Relaxed structures from a DFT study of these cases:
- the reaction SiMe3Cl → SiC3H9* + Cl* (SiMe3Cl = chlorotrimethylsilane) on bare TiN(100)
- the reaction SiMe3Cl → C3H8ClSi* + H* (by C-H scission, with the H going to the surface's N; SiMe3Cl = chlorotrimethylsilane) on bare TiN(100)
- chlorotrimethylsilane adsorbed on bare TiN(100)
- the reaction SiMe3Cl → SiMe3* + Cl* (SiMe3Cl = chlorotrimethylsilane) on bare TiN(100)

They can include metastable forms and reference structures, such as a clean host or a free molecule. Learned potentials proposed many of the starting structures, and made any amorphous part.

A slab (C3ClH9N52SiTi52), relaxed in r2SCAN+rVV10 with the first 52 atoms held:
118
Lattice="10.77 0 0 0 10.77 0 0 0 25" pbc="T T F"
N 0 0 6
Ti 2.071 0.414 6
N 4.142 0.828 6
Ti 6.214 1.243 6
N 8.285 1.657 6
Ti 10.356 2.071 6
N 1.657 2.485 6
Ti 3.728 2.9 6
N 5.799 3.314 6
Ti 7.87 3.728 6
N 9.942 4.142 6
Ti 1.243 4.557 6
N 3.314 4.971 6
Ti 5.385 5.385 6
N 7.456 5.799 6
Ti 9.527 6.214 6
N 0.828 6.628 6
Ti 2.9 7.042 6
N 4.971 7.456 6
Ti 7.042 7.87 6
N 9.113 8.285 6
Ti 0.414 8.699 6
N 2.485 9.113 6
Ti 4.557 9.527 6
N 6.628 9.942 6
Ti 8.699 10.356 6
Ti 0 0 8.112
N 2.071 0.414 8.112
Ti 4.142 0.828 8.112
N 6.214 1.243 8.112
Ti 8.285 1.657 8.112
N 10.356 2.071 8.112
Ti 1.657 2.485 8.112
N 3.728 2.9 8.112
Ti 5.799 3.314 8.112
N 7.87 3.728 8.112
Ti 9.942 4.142 8.112
N 1.243 4.557 8.112
Ti 3.314 4.971 8.112
N 5.385 5.385 8.112
Ti 7.456 5.799 8.112
N 9.527 6.214 8.112
Ti 0.828 6.628 8.112
N 2.9 7.042 8.112
Ti 4.971 7.456 8.112
N 7.042 7.87 8.112
Ti 9.113 8.285 8.112
N 0.414 8.699 8.112
Ti 2.485 9.113 8.112
N 4.557 9.527 8.112
Ti 6.628 9.942 8.112
N 8.699 10.356 8.112
N 0 -0.001 10.243
Ti 2.058 0.413 10.233
N 4.14 0.828 10.243
Ti 6.22 1.243 10.23
N 8.286 1.658 10.237
Ti 10.353 2.059 10.24
N 1.656 2.484 10.242
Ti 3.728 2.898 10.226
N 5.8 3.313 10.24
Ti 7.871 3.725 10.231
N 9.943 4.14 10.241
Ti 1.245 4.553 10.224
N 3.314 4.97 10.24
Ti 5.386 5.385 10.227
N 7.457 5.799 10.242
Ti 9.527 6.215 10.223
N 0.828 6.629 10.241
Ti 2.898 7.041 10.226
N 4.97 7.456 10.24
Ti 7.042 7.872 10.226
N 9.113 8.287 10.24
Ti 0.413 8.709 10.231
N 2.485 9.114 10.241
Ti 4.554 9.528 10.223
N 6.63 9.942 10.239
Ti 8.71 10.363 10.243
Ti 4.141 0.828 12.236
Ti 8.284 1.663 12.246
Ti 1.657 2.486 12.238
Ti 5.796 3.316 12.235
Ti 9.944 4.149 12.233
Ti 3.313 4.971 12.236
Ti 7.456 5.799 12.237
Ti 0.83 6.628 12.234
Ti 4.971 7.455 12.236
Ti 9.115 8.279 12.234
Ti 2.488 9.111 12.235
Ti 6.624 9.938 12.229
Ti 0.001 10.766 12.285
N 2.081 0.415 12.38
N 6.208 1.241 12.392
N 10.356 2.082 12.386
N 3.728 2.9 12.393
N 7.869 3.732 12.392
N 1.244 4.557 12.392
N 5.384 5.385 12.393
N 9.528 6.214 12.394
N 2.901 7.041 12.392
N 7.041 7.87 12.395
N 0.417 8.689 12.376
N 4.557 9.526 12.392
N 8.692 10.352 12.395
H 7.518 1.186 14.587
H 8.908 2.27 14.897
H 8.041 9.061 14.875
Cl 0.248 10.735 15.072
C 8.23 1.536 15.345
C 8.304 9.261 15.918
Si 9.179 0.118 16.088
H 7.641 2.059 16.104
H 8.922 8.436 16.279
H 7.376 9.268 16.496
C 9.649 0.468 17.852
H 10.192 1.412 17.933
H 10.282 10.447 18.258
H 8.753 0.539 18.475

A slab (C3ClH9N52SiTi52), relaxed in r2SCAN+rVV10 with the first 52 atoms held:
118
Lattice="10.77 0 0 0 10.77 0 0 0 25" pbc="T T F"
N 0 0 6
Ti 2.071 0.414 6
N 4.142 0.828 6
Ti 6.214 1.243 6
N 8.285 1.657 6
Ti 10.356 2.071 6
N 1.657 2.485 6
Ti 3.728 2.9 6
N 5.799 3.314 6
Ti 7.87 3.728 6
N 9.942 4.142 6
Ti 1.243 4.557 6
N 3.314 4.971 6
Ti 5.385 5.385 6
N 7.456 5.799 6
Ti 9.527 6.214 6
N 0.828 6.628 6
Ti 2.9 7.042 6
N 4.971 7.456 6
Ti 7.042 7.87 6
N 9.113 8.285 6
Ti 0.414 8.699 6
N 2.485 9.113 6
Ti 4.557 9.527 6
N 6.628 9.942 6
Ti 8.699 10.356 6
Ti 0 0 8.112
N 2.071 0.414 8.112
Ti 4.142 0.828 8.112
N 6.214 1.243 8.112
Ti 8.285 1.657 8.112
N 10.356 2.071 8.112
Ti 1.657 2.485 8.112
N 3.728 2.9 8.112
Ti 5.799 3.314 8.112
N 7.87 3.728 8.112
Ti 9.942 4.142 8.112
N 1.243 4.557 8.112
Ti 3.314 4.971 8.112
N 5.385 5.385 8.112
Ti 7.456 5.799 8.112
N 9.527 6.214 8.112
Ti 0.828 6.628 8.112
N 2.9 7.042 8.112
Ti 4.971 7.456 8.112
N 7.042 7.87 8.112
Ti 9.113 8.285 8.112
N 0.414 8.699 8.112
Ti 2.485 9.113 8.112
N 4.557 9.527 8.112
Ti 6.628 9.942 8.112
N 8.699 10.356 8.112
Ti 2.072 0.414 10.228
N 4.143 0.827 10.243
Ti 6.213 1.239 10.225
N 8.284 1.657 10.24
Ti 10.356 2.07 10.227
N 1.657 2.486 10.241
Ti 3.728 2.902 10.226
N 5.798 3.315 10.242
Ti 7.868 3.728 10.226
N 9.941 4.142 10.24
Ti 1.245 4.557 10.228
N 3.316 4.971 10.238
Ti 5.384 5.395 10.234
N 7.456 5.799 10.242
Ti 9.525 6.213 10.223
N 0.83 6.628 10.238
Ti 2.911 7.044 10.24
N 4.971 7.456 10.243
Ti 7.03 7.869 10.233
N 9.112 8.284 10.243
Ti 0.419 8.699 10.226
N 2.487 9.114 10.239
Ti 4.557 9.517 10.234
N 6.628 9.94 10.241
Ti 8.699 10.355 10.226
N 0.001 10.769 10.241
Ti 4.144 0.83 12.236
Ti 8.285 1.658 12.236
Ti 1.657 2.483 12.237
Ti 5.8 3.313 12.236
Ti 9.941 4.143 12.235
Ti 3.315 4.966 12.235
Ti 7.458 5.797 12.236
Ti 0.824 6.628 12.227
Ti 9.112 8.283 12.236
Ti 2.486 9.118 12.236
Ti 6.629 9.944 12.236
Ti 10.769 10.768 12.236
Ti 4.971 7.456 12.285
N 2.07 0.415 12.396
N 6.215 1.243 12.393
N 10.355 2.071 12.393
N 3.729 2.899 12.395
N 7.871 3.727 12.392
N 1.241 4.556 12.393
N 5.387 5.376 12.38
N 9.528 6.213 12.393
N 2.892 7.04 12.392
N 7.052 7.872 12.38
N 0.413 8.698 12.392
N 4.555 9.537 12.381
N 8.7 10.356 12.392
H 2.36 5.5 14.749
H 1.795 8.392 14.688
Cl 5.234 7.506 15.061
H 2.774 9.565 15.599
C 2.27 8.598 15.653
H 3.577 4.788 15.829
C 2.792 5.543 15.753
Si 3.443 7.24 16.138
H 1.464 8.68 16.388
H 1.997 5.274 16.455
C 3.952 7.384 17.919
H 4.386 8.364 18.126
H 4.693 6.625 18.177
H 3.087 7.25 18.575

A slab (C3ClH9N52SiTi52), relaxed in r2SCAN+rVV10 with the first 52 atoms held:
118
Lattice="10.77 0 0 0 10.77 0 0 0 25" pbc="T T F"
N 0 0 6
Ti 2.071 0.414 6
N 4.142 0.828 6
Ti 6.214 1.243 6
N 8.285 1.657 6
Ti 10.356 2.071 6
N 1.657 2.485 6
Ti 3.728 2.9 6
N 5.799 3.314 6
Ti 7.87 3.728 6
N 9.942 4.142 6
Ti 1.243 4.557 6
N 3.314 4.971 6
Ti 5.385 5.385 6
N 7.456 5.799 6
Ti 9.527 6.214 6
N 0.828 6.628 6
Ti 2.9 7.042 6
N 4.971 7.456 6
Ti 7.042 7.87 6
N 9.113 8.285 6
Ti 0.414 8.699 6
N 2.485 9.113 6
Ti 4.557 9.527 6
N 6.628 9.942 6
Ti 8.699 10.356 6
Ti 0 0 8.112
N 2.071 0.414 8.112
Ti 4.142 0.828 8.112
N 6.214 1.243 8.112
Ti 8.285 1.657 8.112
N 10.356 2.071 8.112
Ti 1.657 2.485 8.112
N 3.728 2.9 8.112
Ti 5.799 3.314 8.112
N 7.87 3.728 8.112
Ti 9.942 4.142 8.112
N 1.243 4.557 8.112
Ti 3.314 4.971 8.112
N 5.385 5.385 8.112
Ti 7.456 5.799 8.112
N 9.527 6.214 8.112
Ti 0.828 6.628 8.112
N 2.9 7.042 8.112
Ti 4.971 7.456 8.112
N 7.042 7.87 8.112
Ti 9.113 8.285 8.112
N 0.414 8.699 8.112
Ti 2.485 9.113 8.112
N 4.557 9.527 8.112
Ti 6.628 9.942 8.112
N 8.699 10.356 8.112
Ti 2.068 0.413 10.231
N 4.142 0.828 10.241
Ti 6.215 1.243 10.226
N 8.286 1.655 10.239
Ti 10.357 2.064 10.23
N 1.657 2.485 10.24
Ti 3.728 2.9 10.226
N 5.8 3.314 10.241
Ti 7.871 3.731 10.224
N 9.941 4.144 10.243
Ti 1.242 4.556 10.226
N 3.313 4.971 10.24
Ti 5.384 5.386 10.226
N 7.456 5.801 10.241
Ti 9.526 6.226 10.233
N 0.827 6.629 10.243
Ti 2.896 7.042 10.224
N 4.972 7.457 10.241
Ti 7.053 7.872 10.231
N 9.113 8.285 10.244
Ti 0.403 8.702 10.238
N 2.484 9.112 10.241
Ti 4.559 9.527 10.223
N 6.63 9.941 10.24
Ti 8.705 10.345 10.243
N 0.001 10.768 10.237
Ti 0.005 0.001 12.246
Ti 4.143 0.828 12.236
Ti 8.281 1.661 12.229
Ti 1.66 2.488 12.235
Ti 5.798 3.314 12.236
Ti 9.942 4.144 12.235
Ti 3.314 4.972 12.236
Ti 7.454 5.797 12.236
Ti 0.83 6.627 12.238
Ti 4.971 7.455 12.235
Ti 2.491 9.11 12.233
Ti 6.623 9.94 12.233
Ti 9.111 8.284 12.286
N 2.076 0.416 12.392
N 6.213 1.244 12.395
N 10.355 2.076 12.391
N 3.728 2.9 12.393
N 7.869 3.728 12.392
N 1.244 4.557 12.393
N 5.384 5.384 12.393
N 9.528 6.204 12.38
N 2.901 7.041 12.393
N 7.032 7.868 12.377
N 0.425 8.699 12.385
N 4.557 9.527 12.394
N 8.695 10.363 12.395
H 10.296 0.772 14.587
H 7.385 0.204 14.867
H 0.614 10.156 14.895
Cl 9.086 8.033 15.071
C 10.646 0.059 15.343
C 7.601 10.742 15.915
H 0.395 0.647 16.105
Si 9.231 9.874 16.086
H 6.782 10.136 16.308
H 7.616 0.918 16.464
H 10.527 8.862 17.931
C 9.585 9.408 17.85
H 8.793 8.781 18.262
H 9.661 10.307 18.468

A slab (C3ClH9N52SiTi52), relaxed in r2SCAN+rVV10 with the first 52 atoms held:
118
Lattice="10.77 0 0 0 10.77 0 0 0 25" pbc="T T F"
N 0 0 6
Ti 2.071 0.414 6
N 4.142 0.828 6
Ti 6.214 1.243 6
N 8.285 1.657 6
Ti 10.356 2.071 6
N 1.657 2.485 6
Ti 3.728 2.9 6
N 5.799 3.314 6
Ti 7.87 3.728 6
N 9.942 4.142 6
Ti 1.243 4.557 6
N 3.314 4.971 6
Ti 5.385 5.385 6
N 7.456 5.799 6
Ti 9.527 6.214 6
N 0.828 6.628 6
Ti 2.9 7.042 6
N 4.971 7.456 6
Ti 7.042 7.87 6
N 9.113 8.285 6
Ti 0.414 8.699 6
N 2.485 9.113 6
Ti 4.557 9.527 6
N 6.628 9.942 6
Ti 8.699 10.356 6
Ti 0 0 8.112
N 2.071 0.414 8.112
Ti 4.142 0.828 8.112
N 6.214 1.243 8.112
Ti 8.285 1.657 8.112
N 10.356 2.071 8.112
Ti 1.657 2.485 8.112
N 3.728 2.9 8.112
Ti 5.799 3.314 8.112
N 7.87 3.728 8.112
Ti 9.942 4.142 8.112
N 1.243 4.557 8.112
Ti 3.314 4.971 8.112
N 5.385 5.385 8.112
Ti 7.456 5.799 8.112
N 9.527 6.214 8.112
Ti 0.828 6.628 8.112
N 2.9 7.042 8.112
Ti 4.971 7.456 8.112
N 7.042 7.87 8.112
Ti 9.113 8.285 8.112
N 0.414 8.699 8.112
Ti 2.485 9.113 8.112
N 4.557 9.527 8.112
Ti 6.628 9.942 8.112
N 8.699 10.356 8.112
N 0 0 10.244
Ti 2.059 0.412 10.231
N 4.141 0.828 10.242
Ti 6.221 1.243 10.228
N 8.286 1.656 10.238
Ti 10.353 2.059 10.243
N 1.657 2.484 10.24
Ti 3.729 2.899 10.226
N 5.8 3.313 10.24
Ti 7.872 3.724 10.232
N 9.942 4.141 10.239
Ti 1.243 4.554 10.225
N 3.314 4.97 10.241
Ti 5.386 5.386 10.226
N 7.457 5.799 10.242
Ti 9.528 6.216 10.223
N 0.828 6.63 10.242
Ti 2.899 7.041 10.226
N 4.971 7.457 10.24
Ti 7.042 7.872 10.226
N 9.113 8.287 10.242
Ti 0.412 8.711 10.234
N 2.484 9.113 10.241
Ti 4.554 9.527 10.223
N 6.629 9.942 10.241
Ti 8.709 10.362 10.239
Ti 4.143 0.828 12.235
Ti 8.28 1.657 12.248
Ti 1.663 2.486 12.232
Ti 5.796 3.314 12.235
Ti 9.945 4.148 12.23
Ti 3.313 4.972 12.236
Ti 7.456 5.801 12.236
Ti 0.829 6.629 12.236
Ti 4.971 7.455 12.235
Ti 9.112 8.283 12.238
Ti 2.489 9.112 12.235
Ti 6.624 9.937 12.232
Ti 0.002 0.001 12.287
N 2.082 0.416 12.376
N 6.209 1.243 12.391
N 10.357 2.08 12.395
N 3.728 2.9 12.394
N 7.869 3.734 12.392
N 1.243 4.558 12.395
N 5.384 5.385 12.393
N 9.528 6.214 12.393
N 2.9 7.041 12.392
N 7.041 7.87 12.393
N 0.418 8.689 12.381
N 4.557 9.526 12.392
N 8.691 10.351 12.385
H 8.42 2.546 14.606
H 7.993 0.825 14.849
H 0.545 3.153 14.887
Cl 0.144 10.557 15.07
C 8.376 1.728 15.336
C 0.428 2.858 15.934
Si 10.047 1.412 16.093
H 7.645 2.025 16.092
H 1.416 2.632 16.339
H 0.029 3.721 16.476
C 9.9 0.833 17.853
H 9.271 10.715 17.922
H 0.108 0.589 18.271
H 9.452 1.615 18.472

A slab (C3ClH9N52SiTi52), relaxed in r2SCAN+rVV10 with the first 52 atoms held:
118
Lattice="10.77 0 0 0 10.77 0 0 0 25" pbc="T T F"
N 0 0 6
Ti 2.071 0.414 6
N 4.142 0.828 6
Ti 6.214 1.243 6
N 8.285 1.657 6
Ti 10.356 2.071 6
N 1.657 2.485 6
Ti 3.728 2.9 6
N 5.799 3.314 6
Ti 7.87 3.728 6
N 9.942 4.142 6
Ti 1.243 4.557 6
N 3.314 4.971 6
Ti 5.385 5.385 6
N 7.456 5.799 6
Ti 9.527 6.214 6
N 0.828 6.628 6
Ti 2.9 7.042 6
N 4.971 7.456 6
Ti 7.042 7.87 6
N 9.113 8.285 6
Ti 0.414 8.699 6
N 2.485 9.113 6
Ti 4.557 9.527 6
N 6.628 9.942 6
Ti 8.699 10.356 6
Ti 0 0 8.112
N 2.071 0.414 8.112
Ti 4.142 0.828 8.112
N 6.214 1.243 8.112
Ti 8.285 1.657 8.112
N 10.356 2.071 8.112
Ti 1.657 2.485 8.112
N 3.728 2.9 8.112
Ti 5.799 3.314 8.112
N 7.87 3.728 8.112
Ti 9.942 4.142 8.112
N 1.243 4.557 8.112
Ti 3.314 4.971 8.112
N 5.385 5.385 8.112
Ti 7.456 5.799 8.112
N 9.527 6.214 8.112
Ti 0.828 6.628 8.112
N 2.9 7.042 8.112
Ti 4.971 7.456 8.112
N 7.042 7.87 8.112
Ti 9.113 8.285 8.112
N 0.414 8.699 8.112
Ti 2.485 9.113 8.112
N 4.557 9.527 8.112
Ti 6.628 9.942 8.112
N 8.699 10.356 8.112
Ti 6.195 1.242 10.235
N 8.286 1.659 10.239
Ti 10.385 2.065 10.234
Ti 3.706 2.878 10.231
N 5.795 3.312 10.237
Ti 7.875 3.729 10.215
N 9.942 4.14 10.237
Ti 1.247 4.528 10.208
N 3.315 4.968 10.238
Ti 5.389 5.38 10.215
N 7.456 5.798 10.232
Ti 9.523 6.216 10.213
N 0.828 6.626 10.229
Ti 2.899 7.054 10.222
N 4.972 7.456 10.232
Ti 7.041 7.869 10.213
N 9.116 8.288 10.236
Ti 0.426 8.722 10.232
N 2.483 9.116 10.234
Ti 4.535 9.535 10.236
N 6.627 9.942 10.239
Ti 8.715 10.362 10.235
N 0.005 0.006 10.251
Ti 2.07 0.42 10.301
N 4.137 0.825 10.251
N 1.66 2.479 10.275
Ti 8.257 1.672 12.231
Ti 5.804 3.338 12.227
Ti 9.923 4.146 12.233
Ti 3.325 4.99 12.232
Ti 7.46 5.798 12.228
Ti 0.811 6.603 12.211
Ti 4.997 7.445 12.22
Ti 9.112 8.267 12.228
Ti 6.648 9.93 12.232
Ti 10.677 0.002 12.269
Ti 4.23 0.852 12.269
N 1.231 4.597 12.295
Ti 2.502 8.999 12.26
N 6.218 1.249 12.401
N 10.337 2.079 12.352
Ti 1.636 2.62 12.405
N 3.741 2.912 12.351
N 7.867 3.734 12.382
N 5.393 5.387 12.382
N 9.523 6.214 12.381
N 2.906 7.022 12.37
N 7.046 7.865 12.383
N 0.403 8.688 12.367
N 4.573 9.519 12.37
N 8.692 10.354 12.401
N 2.079 0.376 12.661
Si 2.148 0.029 14.398
H 10.581 0.959 14.724
H 3.945 1.787 14.731
H 1.758 8.217 14.672
H 3.507 8.574 14.675
Cl 1.539 3.089 14.814
C 2.514 8.974 14.884
H 4.521 0.129 15.118
H 10.69 9.979 15.124
C 0.434 0.176 15.163
C 3.673 0.821 15.164
H 2.481 9.116 15.972
H 0.533 0.451 16.216
H 3.48 1.029 16.22

A slab (C3ClH9N52SiTi52), relaxed in r2SCAN+rVV10 with the first 52 atoms held:
118
Lattice="10.77 0 0 0 10.77 0 0 0 25" pbc="T T F"
N 0 0 6
Ti 2.071 0.414 6
N 4.142 0.828 6
Ti 6.214 1.243 6
N 8.285 1.657 6
Ti 10.356 2.071 6
N 1.657 2.485 6
Ti 3.728 2.9 6
N 5.799 3.314 6
Ti 7.87 3.728 6
N 9.942 4.142 6
Ti 1.243 4.557 6
N 3.314 4.971 6
Ti 5.385 5.385 6
N 7.456 5.799 6
Ti 9.527 6.214 6
N 0.828 6.628 6
Ti 2.9 7.042 6
N 4.971 7.456 6
Ti 7.042 7.87 6
N 9.113 8.285 6
Ti 0.414 8.699 6
N 2.485 9.113 6
Ti 4.557 9.527 6
N 6.628 9.942 6
Ti 8.699 10.356 6
Ti 0 0 8.112
N 2.071 0.414 8.112
Ti 4.142 0.828 8.112
N 6.214 1.243 8.112
Ti 8.285 1.657 8.112
N 10.356 2.071 8.112
Ti 1.657 2.485 8.112
N 3.728 2.9 8.112
Ti 5.799 3.314 8.112
N 7.87 3.728 8.112
Ti 9.942 4.142 8.112
N 1.243 4.557 8.112
Ti 3.314 4.971 8.112
N 5.385 5.385 8.112
Ti 7.456 5.799 8.112
N 9.527 6.214 8.112
Ti 0.828 6.628 8.112
N 2.9 7.042 8.112
Ti 4.971 7.456 8.112
N 7.042 7.87 8.112
Ti 9.113 8.285 8.112
N 0.414 8.699 8.112
Ti 2.485 9.113 8.112
N 4.557 9.527 8.112
Ti 6.628 9.942 8.112
N 8.699 10.356 8.112
N 0 0 10.24
Ti 2.073 0.408 10.231
N 4.143 0.828 10.241
Ti 6.214 1.242 10.224
N 8.285 1.657 10.24
Ti 10.356 2.072 10.226
N 1.658 2.484 10.242
Ti 3.728 2.901 10.224
N 5.798 3.315 10.242
Ti 7.87 3.727 10.226
N 9.941 4.143 10.241
Ti 1.242 4.558 10.226
N 3.313 4.973 10.241
Ti 5.384 5.392 10.233
N 7.456 5.799 10.241
Ti 9.525 6.214 10.225
N 0.83 6.628 10.241
Ti 2.906 7.05 10.241
N 4.971 7.457 10.239
Ti 7.034 7.87 10.23
N 9.113 8.285 10.243
Ti 0.423 8.7 10.231
N 2.486 9.113 10.239
Ti 4.55 9.519 10.24
N 6.626 9.941 10.241
Ti 8.7 10.356 10.225
Ti 10.767 0.003 12.236
Ti 4.144 0.834 12.235
Ti 8.284 1.658 12.236
Ti 1.657 2.484 12.237
Ti 5.8 3.312 12.236
Ti 9.942 4.141 12.237
Ti 3.31 4.965 12.233
Ti 7.46 5.798 12.236
Ti 0.824 6.623 12.233
Ti 9.111 8.285 12.236
Ti 6.63 9.946 12.235
Ti 4.976 7.457 12.256
Ti 2.484 9.118 12.256
N 2.069 0.42 12.387
N 6.214 1.244 12.391
N 10.355 2.071 12.391
N 3.728 2.9 12.392
N 7.871 3.728 12.391
N 1.242 4.555 12.393
N 5.386 5.378 12.385
N 9.527 6.213 12.391
N 2.896 7.037 12.397
N 7.047 7.871 12.386
N 0.407 8.697 12.385
N 4.561 9.534 12.393
N 8.698 10.357 12.391
H 4.843 6.571 14.549
H 1.719 8.669 14.541
H 5.377 8.26 14.846
H 3.069 9.812 14.85
H 2.056 5.803 15.254
C 4.965 7.357 15.307
C 2.392 9.082 15.304
H 5.707 6.983 16.015
H 1.755 9.62 16.009
Si 3.332 7.704 16.139
C 2.3 6.164 16.26
H 2.831 5.368 16.786
H 1.364 6.351 16.789
Cl 3.766 8.355 18.066

A slab (C3ClH9N52SiTi52), relaxed in r2SCAN+rVV10 with the first 52 atoms held:
118
Lattice="10.77 0 0 0 10.77 0 0 0 25" pbc="T T F"
N 0 0 6
Ti 2.071 0.414 6
N 4.142 0.828 6
Ti 6.214 1.243 6
N 8.285 1.657 6
Ti 10.356 2.071 6
N 1.657 2.485 6
Ti 3.728 2.9 6
N 5.799 3.314 6
Ti 7.87 3.728 6
N 9.942 4.142 6
Ti 1.243 4.557 6
N 3.314 4.971 6
Ti 5.385 5.385 6
N 7.456 5.799 6
Ti 9.527 6.214 6
N 0.828 6.628 6
Ti 2.9 7.042 6
N 4.971 7.456 6
Ti 7.042 7.87 6
N 9.113 8.285 6
Ti 0.414 8.699 6
N 2.485 9.113 6
Ti 4.557 9.527 6
N 6.628 9.942 6
Ti 8.699 10.356 6
Ti 0 0 8.112
N 2.071 0.414 8.112
Ti 4.142 0.828 8.112
N 6.214 1.243 8.112
Ti 8.285 1.657 8.112
N 10.356 2.071 8.112
Ti 1.657 2.485 8.112
N 3.728 2.9 8.112
Ti 5.799 3.314 8.112
N 7.87 3.728 8.112
Ti 9.942 4.142 8.112
N 1.243 4.557 8.112
Ti 3.314 4.971 8.112
N 5.385 5.385 8.112
Ti 7.456 5.799 8.112
N 9.527 6.214 8.112
Ti 0.828 6.628 8.112
N 2.9 7.042 8.112
Ti 4.971 7.456 8.112
N 7.042 7.87 8.112
Ti 9.113 8.285 8.112
N 0.414 8.699 8.112
Ti 2.485 9.113 8.112
N 4.557 9.527 8.112
Ti 6.628 9.942 8.112
N 8.699 10.356 8.112
N 0.002 0.001 10.243
Ti 2.072 0.415 10.229
Ti 6.2 1.239 10.23
N 8.285 1.656 10.25
Ti 10.363 2.042 10.232
N 1.659 2.484 10.249
Ti 3.735 2.873 10.227
N 5.802 3.312 10.245
Ti 7.874 3.722 10.235
N 9.945 4.138 10.243
Ti 1.246 4.552 10.227
N 3.316 4.966 10.242
Ti 5.387 5.379 10.227
N 7.458 5.798 10.242
Ti 9.527 6.223 10.23
N 0.827 6.633 10.242
Ti 2.898 7.047 10.227
N 4.97 7.461 10.242
Ti 7.045 7.873 10.234
N 9.113 8.288 10.247
Ti 0.407 8.726 10.233
N 2.483 9.115 10.248
Ti 4.546 9.553 10.219
N 6.631 9.943 10.242
Ti 8.722 10.364 10.232
N 4.141 0.828 10.272
Ti 5.796 3.307 12.245
Ti 9.946 4.146 12.235
Ti 3.312 4.977 12.234
Ti 7.459 5.796 12.24
Ti 0.829 6.63 12.234
Ti 4.974 7.453 12.233
Ti 2.492 9.119 12.25
Ti 6.614 9.944 12.233
N 2.065 0.413 12.346
N 6.227 1.244 12.337
Ti 8.293 1.661 12.267
Ti 1.665 2.481 12.25
N 3.728 2.915 12.344
Ti 9.107 8.285 12.264
N 4.559 9.512 12.339
N 8.678 10.35 12.319
N 10.36 2.088 12.36
N 7.874 3.731 12.387
N 1.246 4.558 12.386
N 5.385 5.385 12.385
N 9.53 6.213 12.389
N 2.901 7.042 12.387
N 7.037 7.87 12.385
N 0.421 8.688 12.366
Ti 0.014 10.768 12.403
Ti 4.15 0.828 12.471
H 7.825 1.026 14.614
H 8.491 8.751 14.672
Cl 4.185 0.825 14.812
Si 10.112 10.693 14.945
H 9.082 2.216 15.062
C 8.72 1.197 15.236
H 10.1 8.191 15.197
C 9.353 8.982 15.318
H 1.074 1.222 16.199
C 0.617 0.235 16.301
H 8.339 1.172 16.263
H 8.97 8.91 16.341
H 1.434 10.281 16.253
H 0.162 0.172 17.295

A slab (C3ClH9N52SiTi52), relaxed in r2SCAN+rVV10 with the first 52 atoms held:
118
Lattice="10.77 0 0 0 10.77 0 0 0 25" pbc="T T F"
N 0 0 6
Ti 2.071 0.414 6
N 4.142 0.828 6
Ti 6.214 1.243 6
N 8.285 1.657 6
Ti 10.356 2.071 6
N 1.657 2.485 6
Ti 3.728 2.9 6
N 5.799 3.314 6
Ti 7.87 3.728 6
N 9.942 4.142 6
Ti 1.243 4.557 6
N 3.314 4.971 6
Ti 5.385 5.385 6
N 7.456 5.799 6
Ti 9.527 6.214 6
N 0.828 6.628 6
Ti 2.9 7.042 6
N 4.971 7.456 6
Ti 7.042 7.87 6
N 9.113 8.285 6
Ti 0.414 8.699 6
N 2.485 9.113 6
Ti 4.557 9.527 6
N 6.628 9.942 6
Ti 8.699 10.356 6
Ti 0 0 8.112
N 2.071 0.414 8.112
Ti 4.142 0.828 8.112
N 6.214 1.243 8.112
Ti 8.285 1.657 8.112
N 10.356 2.071 8.112
Ti 1.657 2.485 8.112
N 3.728 2.9 8.112
Ti 5.799 3.314 8.112
N 7.87 3.728 8.112
Ti 9.942 4.142 8.112
N 1.243 4.557 8.112
Ti 3.314 4.971 8.112
N 5.385 5.385 8.112
Ti 7.456 5.799 8.112
N 9.527 6.214 8.112
Ti 0.828 6.628 8.112
N 2.9 7.042 8.112
Ti 4.971 7.456 8.112
N 7.042 7.87 8.112
Ti 9.113 8.285 8.112
N 0.414 8.699 8.112
Ti 2.485 9.113 8.112
N 4.557 9.527 8.112
Ti 6.628 9.942 8.112
N 8.699 10.356 8.112
N 10.767 0.002 10.248
Ti 2.05 0.415 10.234
N 4.144 0.828 10.237
Ti 6.24 1.245 10.226
Ti 10.334 2.057 10.24
N 1.651 2.481 10.242
Ti 3.725 2.898 10.229
N 5.8 3.314 10.238
Ti 7.881 3.7 10.23
N 9.944 4.137 10.24
Ti 1.243 4.546 10.225
N 3.315 4.97 10.235
Ti 5.386 5.388 10.217
N 7.458 5.796 10.237
Ti 9.529 6.206 10.227
N 0.829 6.63 10.235
Ti 2.902 7.041 10.217
N 4.972 7.458 10.233
Ti 7.041 7.877 10.214
N 9.112 8.289 10.237
Ti 0.411 8.716 10.233
N 2.486 9.115 10.236
Ti 4.556 9.527 10.215
N 6.631 9.943 10.237
Ti 8.708 10.39 10.244
N 8.286 1.66 10.265
Ti 4.16 0.818 12.226
Ti 1.755 2.497 12.231
Ti 5.775 3.333 12.233
Ti 9.933 4.245 12.225
Ti 3.316 4.988 12.231
Ti 7.439 5.806 12.227
Ti 0.84 6.65 12.229
Ti 4.973 7.456 12.229
Ti 9.103 8.255 12.228
Ti 2.509 9.109 12.23
Ti 6.622 9.918 12.231
Ti 0.019 10.66 12.294
N 2.085 0.413 12.373
N 6.194 1.235 12.388
Ti 8.159 1.637 12.431
N 3.736 2.906 12.404
N 7.865 3.748 12.354
N 1.247 4.561 12.387
N 5.384 5.391 12.387
N 9.523 6.22 12.404
N 2.906 7.042 12.386
N 7.036 7.869 12.383
N 0.423 8.679 12.384
N 4.557 9.521 12.386
N 8.693 10.344 12.363
N 10.394 2.098 12.487
H 10.221 2.03 13.498
C 8.236 1.796 14.694
H 7.766 9.248 14.714
H 7.163 1.891 14.916
H 8.689 2.755 14.981
Cl 0.07 10.694 14.995
Si 8.877 0.464 15.742
C 7.88 9.658 15.721
H 6.878 9.854 16.118
H 8.34 8.888 16.344
C 9.298 0.893 17.511
H 9.957 1.761 17.556
H 9.786 0.065 18.029
H 8.382 1.143 18.054
